Relaxed structures from a DFT study of Ge on W's site at the coherent twin boundary on (112) in W (Im-3m)

They can include metastable forms and reference structures, such as a clean host or a free molecule. Learned potentials proposed many of the starting structures, and made any amorphous part.

A guest at one site (GeW167), relaxed in r2SCAN with the slip held:
168
Lattice="0 -8.9631 0 8.2331 4.4815 0 0 0 36.4246" pbc="T T T"
W 0.913 -6.722 1.213
W 3.66 -6.722 1.216
W 0.915 -2.241 1.215
W 3.658 -2.241 1.215
W 6.403 -2.241 1.215
W 6.403 2.241 1.216
W 0.003 -4.481 2.512
W 2.748 -4.482 2.509
W 5.492 -4.479 2.509
W 0.003 -0.001 2.512
W 2.748 0 2.509
W 5.492 -0.003 2.509
W 1.834 -6.722 3.802
W 1.837 -2.241 3.809
W 4.58 -2.241 3.808
W 7.325 -2.241 3.804
W 4.58 2.241 3.813
W 7.324 2.241 3.804
W 0.925 -4.478 5.087
W 3.673 -4.482 5.089
W 6.416 -4.479 5.096
W 0.925 -0.003 5.087
W 3.673 0.001 5.089
W 6.416 -0.002 5.096
W 0.011 -6.722 6.397
W 2.744 -6.722 6.379
W 0.001 -2.241 6.394
W 2.742 -2.241 6.397
W 5.485 -2.241 6.391
W 5.5 2.241 6.394
W 1.831 -4.481 7.652
W 4.574 -4.489 7.655
W 7.323 -4.475 7.666
W 1.831 -0.001 7.652
W 4.574 0.007 7.655
W 7.323 -0.007 7.666
Ge 0.877 -6.722 9.022
W 3.649 -6.722 9.022
W 0.893 -2.241 9.022
W 3.665 -2.241 9.022
W 6.344 -2.241 9.022
W 6.389 2.241 9.022
W 1.831 -4.481 10.393
W 4.574 -4.489 10.39
W 7.323 -4.475 10.379
W 1.831 -0.001 10.393
W 4.574 0.007 10.39
W 7.323 -0.007 10.379
W 0.011 -6.722 11.648
W 2.742 -2.241 11.648
W 2.744 -6.722 11.666
W 0.001 -2.241 11.651
W 5.485 -2.241 11.654
W 5.5 2.241 11.651
W 6.416 -4.479 12.948
W 6.416 -0.002 12.948
W 0.925 -4.478 12.958
W 3.673 -4.482 12.956
W 0.925 -0.003 12.958
W 3.673 0.001 12.956
W 1.834 -6.722 14.243
W 1.837 -2.241 14.236
W 4.58 -2.241 14.236
W 7.325 -2.241 14.241
W 4.58 2.241 14.232
W 7.324 2.241 14.241
W 0.003 -4.481 15.533
W 2.748 -4.482 15.536
W 5.492 -4.479 15.535
W 0.003 -0.001 15.533
W 2.748 0 15.536
W 5.492 -0.003 15.535
W 0.913 -6.722 16.831
W 3.66 -6.722 16.829
W 0.915 -2.241 16.829
W 3.658 -2.241 16.829
W 6.403 -2.241 16.829
W 6.403 2.241 16.828
W 1.828 -4.482 18.125
W 4.572 -4.482 18.125
W 7.316 -4.482 18.126
W 1.828 0 18.125
W 4.572 0 18.125
W 7.316 0 18.126
W 2.741 -6.722 19.421
W 2.741 -2.241 19.421
W 5.485 -2.241 19.42
W 8.23 -2.241 19.42
W 5.485 2.241 19.421
W 8.23 2.241 19.42
W 0.909 -4.481 20.716
W 3.654 -4.482 20.716
W 6.399 -4.482 20.716
W 0.909 0 20.716
W 3.654 0 20.716
W 6.399 0.001 20.716
W 1.822 -6.722 22.013
W 1.822 -2.241 22.013
W 4.567 -2.241 22.012
W 7.311 -2.241 22.013
W 4.567 2.241 22.012
W 7.311 2.241 22.012
W 2.734 -4.482 23.299
W 5.479 -4.482 23.3
W 8.223 -4.481 23.3
W 2.734 0 23.299
W 5.479 0 23.3
W 8.223 0 23.3
W 0.918 -6.722 24.6
W 3.662 -6.722 24.6
W 0.918 -2.241 24.6
W 3.662 -2.241 24.6
W 6.407 -2.241 24.6
W 6.407 2.241 24.6
W 1.828 -4.481 25.865
W 4.572 -4.482 25.864
W 7.317 -4.482 25.864
W 1.828 0 25.865
W 4.572 0 25.864
W 7.317 0 25.864
W 0.023 -6.722 27.235
W 2.768 -6.722 27.235
W 0.023 -2.241 27.235
W 2.768 -2.241 27.235
W 5.512 -2.241 27.235
W 5.511 2.241 27.235
W 1.828 -4.481 28.605
W 4.572 -4.482 28.606
W 7.317 -4.482 28.605
W 1.828 0 28.605
W 4.572 0 28.606
W 7.317 0 28.605
W 0.918 -6.722 29.869
W 3.662 -6.722 29.869
W 0.918 -2.241 29.87
W 3.662 -2.241 29.869
W 6.407 -2.241 29.869
W 6.407 2.241 29.87
W 2.734 -4.482 31.17
W 5.479 -4.482 31.17
W 8.223 -4.481 31.169
W 2.734 0 31.17
W 5.479 0 31.17
W 8.223 0 31.169
W 1.822 -6.722 32.457
W 1.822 -2.241 32.457
W 4.567 -2.241 32.457
W 7.311 -2.241 32.456
W 4.567 2.241 32.457
W 7.311 2.241 32.457
W 0.909 -4.481 33.753
W 3.654 -4.482 33.753
W 6.399 -4.482 33.753
W 0.909 0 33.753
W 3.654 0 33.753
W 6.399 0.001 33.753
W 2.741 -6.722 35.048
W 2.741 -2.241 35.049
W 5.485 -2.241 35.049
W 8.23 -2.241 35.049
W 5.485 2.241 35.048
W 8.23 2.241 35.049
W 1.828 -4.482 36.345
W 4.572 -4.482 36.344
W 7.316 -4.482 36.344
W 1.828 0 36.345
W 4.572 0 36.344
W 7.316 0 36.344

A guest at one site (GeW167), relaxed in r2SCAN with the slip held:
168
Lattice="0 -8.9631 0 8.2331 4.4815 0 0 0 36.4246" pbc="T T T"
W 0.916 -6.722 1.218
W 3.661 -6.723 1.218
W 0.916 -2.241 1.218
W 3.661 -2.24 1.218
W 6.407 -2.243 1.219
W 6.407 2.243 1.219
W 0.003 -4.482 2.51
W 2.749 -4.482 2.515
W 5.492 -4.482 2.514
W 0.007 0 2.512
W 2.748 0 2.508
W 5.486 0 2.525
W 1.839 -6.717 3.809
W 1.839 -2.246 3.809
W 4.585 -2.236 3.806
W 7.323 -2.238 3.807
W 4.585 2.236 3.806
W 7.323 2.238 3.807
W 0.919 -4.482 5.093
W 3.674 -4.482 5.091
W 6.406 -4.482 5.093
W 0.916 0 5.079
W 3.657 0 5.121
W 6.434 0 5.1
W 0.006 -6.746 6.408
W 2.752 -6.705 6.388
W 2.752 -2.258 6.388
W 0.006 -2.217 6.408
W 5.488 -2.236 6.391
W 5.488 2.236 6.391
W 1.835 -4.482 7.642
Ge 1.844 0 7.625
W 4.6 -4.482 7.658
W 7.289 -4.482 7.656
W 4.612 0 7.659
W 7.326 0 7.66
W 0.893 -6.712 9.029
W 3.651 -6.718 9.008
W 0.893 -2.251 9.029
W 3.651 -2.245 9.008
W 6.391 -2.24 9.035
W 6.391 2.24 9.035
W 1.832 0 10.323
W 1.825 -4.482 10.38
W 4.567 -4.482 10.384
W 7.318 -4.482 10.402
W 4.588 0 10.391
W 7.33 0 10.393
W 0 -6.725 11.649
W 0 -2.239 11.649
W 2.744 -6.725 11.652
W 2.744 -2.238 11.652
W 5.488 -2.241 11.656
W 5.488 2.241 11.656
W 0.925 -4.482 12.949
W 3.663 -4.482 12.943
W 0.926 0 12.932
W 3.661 0 12.937
W 6.409 -4.482 12.954
W 6.414 0 12.954
W 1.837 -6.723 14.235
W 1.837 -2.24 14.235
W 4.58 -2.239 14.237
W 7.326 -2.243 14.237
W 4.58 2.239 14.237
W 7.326 2.243 14.237
W 0.004 -4.482 15.535
W 2.747 -4.482 15.531
W 5.491 -4.482 15.532
W 0.005 0 15.533
W 2.745 0 15.531
W 5.491 0 15.53
W 0.916 -6.723 16.828
W 3.66 -6.723 16.828
W 0.916 -2.24 16.828
W 3.66 -2.24 16.828
W 6.406 -2.241 16.829
W 6.406 2.241 16.829
W 1.83 -4.482 18.124
W 4.574 -4.482 18.123
W 7.318 -4.482 18.122
W 1.831 0 18.123
W 4.574 0 18.123
W 7.318 0 18.123
W -0.001 -6.722 19.42
W 2.744 -6.723 19.419
W -0.001 -2.241 19.42
W 2.744 -2.241 19.419
W 5.488 -2.241 19.419
W 5.488 2.241 19.419
W 0.912 -4.482 20.715
W 3.656 -4.482 20.715
W 6.401 -4.482 20.716
W 0.912 0 20.715
W 3.656 0 20.715
W 6.401 0 20.715
W 1.824 -6.722 22.012
W 1.824 -2.241 22.012
W 4.568 -2.241 22.012
W 7.313 -2.241 22.012
W 4.568 2.241 22.012
W 7.313 2.241 22.012
W 2.735 -4.482 23.299
W 5.479 -4.482 23.299
W 8.224 -4.482 23.299
W 2.735 0 23.299
W 5.479 0 23.299
W 8.223 0 23.299
W 0.917 -6.723 24.6
W 3.661 -6.722 24.6
W 0.917 -2.241 24.6
W 3.661 -2.241 24.6
W 6.405 -2.241 24.6
W 6.405 2.241 24.6
W 1.826 -4.482 25.865
W 4.57 -4.482 25.865
W 7.314 -4.482 25.864
W 1.826 0 25.865
W 4.569 0 25.865
W 7.314 0 25.865
W 0.014 -6.723 27.235
W 2.758 -6.722 27.235
W 0.014 -2.24 27.235
W 2.758 -2.241 27.235
W 5.504 -2.24 27.236
W 5.504 2.24 27.236
W 1.822 -4.482 28.607
W 4.567 -4.482 28.606
W 7.312 -4.482 28.606
W 1.822 0 28.607
W 4.568 0 28.606
W 7.311 0 28.607
W 0.915 -6.722 29.871
W 3.659 -6.722 29.87
W 0.915 -2.241 29.871
W 3.659 -2.241 29.87
W 6.403 -2.24 29.871
W 6.403 2.24 29.871
W 2.732 -4.482 31.172
W 5.477 -4.482 31.171
W 8.221 -4.482 31.172
W 2.733 0 31.172
W 5.475 0 31.172
W 8.221 0 31.172
W 1.821 -6.722 32.459
W 1.821 -2.241 32.459
W 4.566 -2.241 32.46
W 7.31 -2.24 32.458
W 4.566 2.241 32.46
W 7.31 2.24 32.458
W 0.91 -4.482 33.757
W 3.653 -4.482 33.755
W 6.399 -4.482 33.756
W 0.91 0 33.755
W 3.653 0 33.757
W 6.398 0 33.755
W 2.742 -6.723 35.053
W 2.742 -2.24 35.053
W 5.486 -2.24 35.051
W 8.231 -2.24 35.051
W 5.486 2.24 35.051
W 8.231 2.24 35.051
W 1.829 -4.482 36.347
W 4.572 -4.482 36.348
W 7.317 -4.482 36.347
W 4.575 0 36.348
W 7.315 0 36.349
W 1.828 0 36.35

A guest at one site (GeW167), relaxed in r2SCAN with the slip held:
168
Lattice="0 -8.9631 0 8.2331 4.4815 0 0 0 36.4246" pbc="T T T"
W 0.918 -6.722 1.207
W 3.654 -6.722 1.223
W 0.917 -2.241 1.217
W 3.66 -2.241 1.218
W 6.407 -2.241 1.221
W 6.404 2.241 1.213
W 0.006 -4.476 2.506
W 2.754 -4.486 2.504
W 5.489 -4.486 2.506
W 0.006 -0.006 2.506
W 2.754 0.004 2.504
W 5.489 0.004 2.506
W 1.828 -6.722 3.821
W 1.84 -2.241 3.805
W 4.574 -2.241 3.807
W 7.318 -2.241 3.775
W 4.599 2.241 3.812
W 7.316 2.241 3.802
W 0.934 -4.457 5.073
W 3.668 -4.484 5.089
W 6.424 -4.463 5.102
W 0.934 -0.025 5.073
W 3.668 0.002 5.089
W 6.424 -0.018 5.102
Ge 0.003 -6.722 6.385
W 2.773 -6.722 6.381
W 2.745 -2.241 6.397
W 5.463 -2.241 6.389
W 5.482 2.241 6.393
W 8.228 2.241 6.387
W 1.818 -4.499 7.634
W 1.818 0.018 7.634
W 4.579 -4.479 7.659
W 7.31 -4.498 7.664
W 4.579 -0.003 7.659
W 7.31 0.016 7.664
W 0.91 -6.722 9.021
W 3.647 -6.722 9.025
W 0.908 -2.241 9.026
W 3.626 -2.241 9.017
W 6.37 -2.241 9.025
W 6.393 2.241 9.015
W 1.836 -4.483 10.385
W 4.577 -4.486 10.393
W 7.325 -4.48 10.389
W 1.836 0.002 10.385
W 4.577 0.005 10.393
W 7.325 -0.001 10.389
W 5.492 -2.241 11.642
W 8.23 2.241 11.646
W -0.001 -6.722 11.65
W 2.74 -6.722 11.653
W 2.742 -2.241 11.655
W 5.489 2.241 11.657
W 0.925 -4.482 12.952
W 3.67 -4.48 12.952
W 6.415 -4.48 12.952
W 0.925 0.001 12.952
W 3.67 -0.002 12.952
W 6.415 -0.001 12.952
W 1.835 -6.722 14.239
W 1.835 -2.241 14.239
W 4.58 -2.241 14.241
W 7.324 -2.241 14.238
W 4.579 2.241 14.241
W 7.326 2.241 14.24
W 0.003 -4.482 15.537
W 2.748 -4.482 15.536
W 5.492 -4.482 15.536
W 0.003 0 15.537
W 2.748 0 15.536
W 5.492 0 15.536
W 0.915 -6.722 16.831
W 3.66 -6.722 16.831
W 0.916 -2.241 16.831
W 3.66 -2.241 16.83
W 6.404 -2.241 16.831
W 6.404 2.241 16.832
W 1.829 -4.482 18.127
W 4.574 -4.482 18.127
W 7.317 -4.481 18.126
W 1.829 0 18.127
W 4.574 0 18.127
W 7.317 0 18.126
W 2.742 -6.722 19.422
W 2.742 -2.241 19.422
W 5.486 -2.241 19.422
W 8.231 -2.241 19.421
W 5.487 2.241 19.422
W 8.231 2.241 19.422
W 0.911 -4.482 20.717
W 3.655 -4.482 20.718
W 6.399 -4.482 20.717
W 0.911 0 20.717
W 3.655 0 20.718
W 6.399 0 20.717
W 1.823 -6.722 22.013
W 1.823 -2.241 22.013
W 4.568 -2.241 22.013
W 7.312 -2.241 22.014
W 4.567 2.241 22.013
W 7.312 2.241 22.013
W 2.735 -4.482 23.3
W 5.479 -4.481 23.301
W 8.223 -4.482 23.301
W 2.735 0 23.3
W 5.479 0 23.301
W 8.223 0 23.301
W 0.917 -6.722 24.601
W 3.661 -6.722 24.601
W 0.917 -2.241 24.601
W 3.661 -2.241 24.601
W 6.405 -2.241 24.601
W 6.406 2.241 24.601
W 1.826 -4.481 25.866
W 4.57 -4.482 25.866
W 7.315 -4.481 25.866
W 1.826 0 25.866
W 4.57 0 25.866
W 7.315 0 25.866
W 0.016 -6.722 27.235
W 2.761 -6.722 27.236
W 0.017 -2.241 27.236
W 2.761 -2.241 27.235
W 5.506 -2.241 27.237
W 5.506 2.241 27.236
W 1.825 -4.482 28.605
W 4.571 -4.482 28.606
W 7.314 -4.482 28.606
W 1.825 0 28.605
W 4.571 0 28.606
W 7.314 0 28.606
W 0.917 -6.722 29.871
W 3.66 -6.722 29.871
W 0.917 -2.241 29.87
W 3.661 -2.241 29.871
W 6.405 -2.241 29.87
W 6.405 2.241 29.87
W 2.735 -4.481 31.17
W 5.479 -4.482 31.17
W 8.223 -4.482 31.169
W 2.735 0 31.17
W 5.479 0.001 31.17
W 8.223 0.001 31.169
W 1.822 -6.722 32.458
W 1.822 -2.241 32.458
W 4.568 -2.241 32.459
W 7.312 -2.241 32.456
W 4.568 2.241 32.457
W 7.312 2.241 32.458
W 0.912 -4.482 33.754
W 3.655 -4.482 33.753
W 6.401 -4.482 33.753
W 0.912 0.001 33.754
W 3.655 0 33.753
W 6.401 0.001 33.753
W -0.001 -2.241 35.05
W 5.487 -2.241 35.049
W 2.745 -6.722 35.051
W 2.743 -2.241 35.05
W 8.23 -2.241 35.053
W 5.486 2.241 35.052
W 1.831 -4.483 36.344
W 4.578 -4.479 36.345
W 7.319 -4.481 36.346
W 1.831 0.001 36.344
W 4.578 -0.003 36.345
W 7.319 0 36.346

A guest at one site (GeW167), relaxed in r2SCAN with the slip held:
168
Lattice="0 -8.9631 0 8.2331 4.4815 0 0 0 36.4246" pbc="T T T"
Ge 0.917 -6.722 1.211
W 3.686 -6.722 1.212
W 0.916 -2.241 1.212
W 3.67 -2.241 1.215
W 6.382 -2.241 1.211
W 6.394 2.241 1.206
W 2.739 -4.498 2.496
W 5.496 -4.48 2.508
W 2.739 0.016 2.496
W 5.496 -0.002 2.508
W 8.226 0.024 2.513
W 8.226 4.457 2.513
W 1.84 -6.722 3.819
W 1.843 -2.241 3.801
W 4.562 -2.241 3.793
W 7.335 -2.241 3.784
W 4.585 2.241 3.8
W 7.324 2.241 3.796
W 0.922 -4.478 5.085
W 3.67 -4.477 5.088
W 6.409 -4.478 5.089
W 0.922 -0.003 5.085
W 3.67 -0.004 5.088
W 6.409 -0.003 5.089
W 2.739 -6.722 6.38
W 2.744 -2.241 6.385
W 5.494 -2.241 6.374
W 8.227 -2.241 6.39
W 5.487 2.241 6.379
W 8.231 2.241 6.381
W 1.833 -4.481 7.646
W 4.575 -4.484 7.646
W 7.321 -4.482 7.649
W 1.833 0 7.646
W 4.575 0.002 7.646
W 7.321 0 7.649
W 0.902 -6.722 9.017
W 3.647 -6.722 9.015
W 0.902 -2.241 9.019
W 3.647 -2.241 9.016
W 6.39 -2.241 9.016
W 6.391 2.241 9.018
W 1.836 -4.481 10.389
W 4.581 -4.481 10.39
W 7.325 -4.481 10.389
W 1.836 -0.001 10.389
W 4.581 0 10.39
W 7.325 -0.001 10.389
W -0.001 -6.722 11.654
W 2.743 -6.722 11.652
W 2.744 -2.241 11.653
W 5.488 -2.241 11.653
W 5.488 2.241 11.652
W 8.232 2.241 11.653
W 0.926 -4.482 12.953
W 3.67 -4.481 12.953
W 6.415 -4.481 12.954
W 0.926 0 12.953
W 3.67 0 12.953
W 6.415 0 12.954
W 1.837 -6.722 14.24
W 1.837 -2.241 14.241
W 4.581 -2.241 14.241
W 7.325 -2.241 14.24
W 4.581 2.241 14.241
W 7.325 2.241 14.24
W 0.004 -4.482 15.537
W 2.748 -4.481 15.537
W 5.493 -4.481 15.537
W 0.004 0 15.537
W 2.748 0 15.537
W 5.493 0 15.537
W 0.917 -6.722 16.832
W 3.661 -6.722 16.832
W 0.916 -2.241 16.832
W 3.66 -2.241 16.833
W 6.405 -2.241 16.833
W 6.405 2.241 16.832
W 1.83 -4.482 18.128
W 4.574 -4.482 18.128
W 7.319 -4.481 18.128
W 1.83 0 18.128
W 4.574 0 18.128
W 7.319 0 18.128
W 2.743 -6.722 19.423
W 2.743 -2.241 19.423
W 5.487 -2.241 19.423
W 8.232 -2.241 19.423
W 5.487 2.241 19.423
W 8.232 2.241 19.423
W 0.911 -4.481 20.719
W 3.655 -4.481 20.718
W 6.4 -4.482 20.718
W 0.911 0 20.719
W 3.655 0 20.718
W 6.4 0 20.718
W 1.823 -6.722 22.015
W 1.823 -2.241 22.015
W 4.567 -2.241 22.015
W 7.311 -2.241 22.015
W 4.567 2.241 22.015
W 7.311 2.241 22.015
W 2.733 -4.482 23.302
W 5.478 -4.482 23.302
W 8.222 -4.481 23.302
W 2.733 0 23.302
W 5.478 0 23.302
W 8.222 0 23.302
W 0.915 -6.722 24.603
W 3.659 -6.722 24.602
W 0.915 -2.241 24.602
W 3.66 -2.241 24.602
W 6.404 -2.241 24.603
W 6.404 2.241 24.602
W 1.823 -4.482 25.867
W 4.567 -4.482 25.866
W 7.311 -4.482 25.867
W 1.823 0 25.867
W 4.567 0 25.866
W 7.311 0.001 25.867
W 0.013 -6.722 27.239
W 2.756 -6.722 27.237
W 0.012 -2.241 27.238
W 2.757 -2.241 27.238
W 5.502 -2.241 27.238
W 5.5 2.241 27.237
W 1.824 -4.482 28.609
W 4.569 -4.482 28.606
W 7.314 -4.482 28.608
W 1.824 0 28.609
W 4.569 0 28.606
W 7.314 0.001 28.608
W 0.914 -6.722 29.875
W 3.662 -6.722 29.874
W 0.917 -2.241 29.874
W 3.66 -2.241 29.873
W 6.404 -2.241 29.873
W 6.404 2.241 29.876
W 2.736 -4.482 31.172
W 5.481 -4.479 31.174
W 8.224 -4.481 31.174
W 2.736 0.001 31.172
W 5.481 -0.002 31.174
W 8.224 0 31.174
W 1.826 -6.722 32.454
W 1.825 -2.241 32.463
W 4.566 -2.241 32.464
W 7.315 -2.241 32.465
W 4.562 2.241 32.47
W 7.312 2.241 32.459
W 0.915 -4.478 33.756
W 3.661 -4.485 33.752
W 6.398 -4.486 33.753
W 0.915 -0.004 33.756
W 3.661 0.003 33.752
W 6.398 0.004 33.753
W 5.482 -2.241 35.049
W 8.227 -2.241 35.03
W 8.225 2.241 35.048
W 2.732 -6.722 35.068
W 2.744 -2.241 35.054
W 5.506 2.241 35.056
W 1.84 -4.458 36.333
W 4.572 -4.483 36.339
W 1.84 -0.023 36.333
W 4.572 0.001 36.339
W 7.329 -4.465 36.353
W 7.329 -0.017 36.353

A guest at one site (GeW167), relaxed in r2SCAN with the slip held:
168
Lattice="0 -8.9631 0 8.2331 4.4815 0 0 0 36.4246" pbc="T T T"
W 0.905 -6.698 1.219
W 3.65 -6.739 1.2
W 0.905 -2.265 1.219
W 3.65 -2.224 1.2
W 6.407 -2.242 1.212
W 6.407 2.242 1.212
W 0.003 -4.482 2.5
W 2.755 -4.482 2.504
W 5.475 -4.482 2.497
W 0.014 0 2.485
W 2.751 0 2.522
W 5.497 0 2.503
W 1.833 -6.719 3.798
W 1.833 -2.244 3.798
W 4.581 -2.244 3.8
W 7.319 -2.244 3.802
W 4.581 2.244 3.8
W 7.319 2.244 3.802
W 0.923 -4.482 5.081
W 3.668 -4.482 5.085
W 6.419 -4.482 5.075
W 0.921 0 5.089
W 3.669 0 5.079
W 6.414 0 5.08
W 2.741 -6.723 6.382
W 2.741 -2.24 6.382
W 5.484 -2.24 6.384
W 8.229 -2.241 6.385
W 5.484 2.24 6.384
W 8.229 2.241 6.385
W 1.833 -4.482 7.648
W 4.579 -4.482 7.646
W 7.321 -4.482 7.648
W 1.838 0 7.642
W 4.577 0 7.649
W 7.322 0 7.649
W 0.903 -6.723 9.018
W 3.647 -6.722 9.02
W 0.903 -2.24 9.018
W 3.647 -2.242 9.02
W 6.392 -2.241 9.019
W 6.392 2.241 9.019
W 1.839 -4.482 10.391
W 4.582 -4.482 10.39
W 7.326 -4.482 10.39
W 1.838 0 10.389
W 4.583 0 10.39
W 7.328 0 10.39
W 0.001 -6.722 11.654
W 2.745 -6.723 11.654
W 0.001 -2.241 11.654
W 2.745 -2.24 11.654
W 5.49 -2.241 11.654
W 5.49 2.241 11.654
W 0.927 -4.482 12.955
W 3.671 -4.482 12.955
W 6.416 -4.482 12.954
W 0.927 0 12.954
W 3.672 0 12.954
W 6.416 0 12.955
W 1.837 -6.722 14.241
W 1.837 -2.241 14.241
W 4.582 -2.241 14.242
W 7.326 -2.241 14.242
W 4.582 2.241 14.242
W 7.326 2.241 14.242
W 0.005 -4.482 15.538
W 2.749 -4.482 15.538
W 5.493 -4.482 15.538
W 0.005 0 15.538
W 2.749 0 15.538
W 5.493 0 15.538
W 0.917 -6.722 16.833
W 3.661 -6.722 16.833
W 0.917 -2.241 16.833
W 3.661 -2.241 16.833
W 6.405 -2.241 16.833
W 6.405 2.241 16.833
W 1.83 -4.482 18.128
W 4.574 -4.482 18.128
W 7.318 -4.482 18.129
W 1.83 0 18.128
W 4.574 0 18.128
W 7.318 0 18.129
W 2.743 -6.722 19.424
W 2.743 -2.241 19.424
W 5.487 -2.241 19.424
W 8.231 -2.241 19.424
W 5.487 2.241 19.424
W 8.231 2.241 19.424
W 0.91 -4.482 20.719
W 3.654 -4.482 20.719
W 6.399 -4.482 20.719
W 0.91 0 20.719
W 3.655 0 20.719
W 6.399 0 20.719
W 1.822 -6.722 22.016
W 1.822 -2.241 22.016
W 4.566 -2.241 22.015
W 7.31 -2.241 22.015
W 4.566 2.241 22.015
W 7.31 2.241 22.015
W 2.732 -4.482 23.302
W 5.476 -4.482 23.302
W 8.221 -4.482 23.303
W 2.732 0 23.303
W 5.476 0 23.302
W 8.221 0 23.302
W 0.914 -6.723 24.603
W 3.658 -6.722 24.603
W 0.914 -2.24 24.603
W 3.658 -2.241 24.603
W 6.403 -2.241 24.603
W 6.403 2.241 24.603
W 1.82 -4.482 25.866
W 4.564 -4.482 25.867
W 7.31 -4.482 25.867
W 1.821 0 25.868
W 4.566 0 25.867
W 7.31 0 25.867
W 0.012 -6.722 27.237
W 2.756 -6.723 27.239
W 0.012 -2.242 27.237
W 2.756 -2.24 27.239
W 5.501 -2.241 27.238
W 5.501 2.241 27.238
W 1.827 -4.482 28.609
W 4.57 -4.482 28.608
W 7.315 -4.482 28.608
W 1.822 0 28.615
W 4.571 0 28.609
W 7.313 0 28.611
W 0.918 -6.723 29.875
W 3.663 -6.723 29.872
W 0.918 -2.24 29.875
W 3.663 -2.24 29.872
W 6.408 -2.242 29.873
W 6.408 2.242 29.873
W 2.736 -4.482 31.176
W 5.478 -4.482 31.177
W 8.223 -4.482 31.178
W 2.739 0 31.168
W 5.474 0 31.182
W 8.224 0 31.172
W 1.826 -6.719 32.459
W 1.826 -2.244 32.459
W 4.573 -2.238 32.455
W 7.311 -2.238 32.457
W 4.573 2.238 32.455
W 7.311 2.238 32.457
W 0.908 0 33.735
W 0.904 -4.482 33.753
W 3.656 -4.482 33.757
W 6.395 -4.482 33.754
W 3.645 0 33.772
W 6.418 0 33.76
W 2.754 -6.698 35.038
W 2.754 -2.265 35.038
W 5.485 -2.24 35.045
W 5.485 2.24 35.045
W 0.009 -6.739 35.057
W 0.009 -2.224 35.057
W 1.83 -4.482 36.341
W 4.583 -4.482 36.344
W 7.295 -4.482 36.341
Ge 1.83 0 36.341
W 4.598 0 36.34
W 7.309 0 36.337
